Relaxed structures: Fm-3m Ag(110) on Fm-3m K2Te(110)

4 cells of Ag(110) on 1 of K2Te(110), with [1-10] along [1-10]; the film is strained by −0.4% and −0.4% in the plane and +0.5% along its normal. The learned potential PET-MAD placed the film on the substrate, for up to three pairs of terminations. DFT then relaxed up to 6 Å on each side of the interface, with the rest of the substrate held and the rest of the film rigid, and the same atoms of each slab alone.

The interface (Ag32K14Te7), relaxed in r2SCAN+rVV10:
53
Lattice="5.7496 0 0 0 8.1311 0 0 0 43.2" pbc="T T F"
K 2.869 1.867 6.809
K 2.871 6.262 6.805
Te 5.744 8.13 6.875
Te 2.869 4.066 9.545
K 5.747 2.044 9.641
K 5.747 6.087 9.643
Te 0 0 12.468
K 2.875 2.033 12.468
K 2.875 6.098 12.468
K 0 2.033 15.343
Te 2.875 4.066 15.343
K 0 6.098 15.343
Te 0 0 18.218
K 2.875 2.033 18.218
K 2.875 6.098 18.218
K 0.001 2.075 21.053
Te 2.875 4.065 21.051
K 0.001 6.053 21.051
Te 5.747 8.128 23.857
K 2.875 2.077 23.952
K 2.872 6.047 23.96
Ag 1.421 0.005 26.348
Ag 4.314 0.005 26.348
Ag 1.423 4.064 26.43
Ag 4.312 4.064 26.428
Ag 2.867 2.018 27.744
Ag 2.867 6.117 27.738
Ag 5.741 2.047 27.78
Ag 5.741 6.088 27.772
Ag 1.427 0.001 29.221
Ag 4.304 0.001 29.222
Ag 1.439 4.069 29.278
Ag 4.294 4.069 29.278
Ag 2.866 2.022 30.693
Ag 5.741 2.02 30.695
Ag 2.866 6.115 30.694
Ag 5.741 6.116 30.694
Ag 1.429 0.003 32.178
Ag 4.304 0.003 32.178
Ag 1.429 4.068 32.178
Ag 4.304 4.068 32.178
Ag 2.87 2.035 33.608
Ag 5.745 2.035 33.608
Ag 2.87 6.101 33.608
Ag 5.745 6.101 33.608
Ag 1.431 0.003 35.109
Ag 4.306 0.003 35.109
Ag 1.431 4.068 35.109
Ag 4.306 4.068 35.109
Ag 2.866 2.036 36.445
Ag 5.741 2.036 36.445
Ag 2.866 6.101 36.445
Ag 5.741 6.101 36.445

The strained slab of Fm-3m Ag(110) alone (Ag32), relaxed in r2SCAN+rVV10:
32
Lattice="5.7496 0 0 0 8.1311 0 0 0 23.04" pbc="T T F"
Ag 1.428 0.003 6.527
Ag 4.303 0.002 6.527
Ag 1.427 4.07 6.526
Ag 4.302 4.071 6.526
Ag 2.867 2.037 7.861
Ag 5.74 2.036 7.863
Ag 2.866 6.101 7.864
Ag 5.742 6.102 7.866
Ag 1.427 0.005 9.367
Ag 4.301 0.002 9.367
Ag 1.429 4.066 9.366
Ag 4.304 4.069 9.366
Ag 2.864 2.036 10.795
Ag 5.738 2.034 10.794
Ag 2.862 6.099 10.794
Ag 5.738 6.101 10.794
Ag 1.424 0.002 12.248
Ag 4.299 0.002 12.248
Ag 1.424 4.067 12.248
Ag 4.299 4.067 12.248
Ag 2.866 2.034 13.678
Ag 5.74 2.034 13.678
Ag 2.866 6.1 13.678
Ag 5.74 6.1 13.678
Ag 1.427 0.002 15.179
Ag 4.301 0.002 15.179
Ag 1.427 4.067 15.179
Ag 4.301 4.067 15.179
Ag 2.862 2.035 16.514
Ag 5.737 2.035 16.514
Ag 2.862 6.1 16.514
Ag 5.737 6.1 16.514
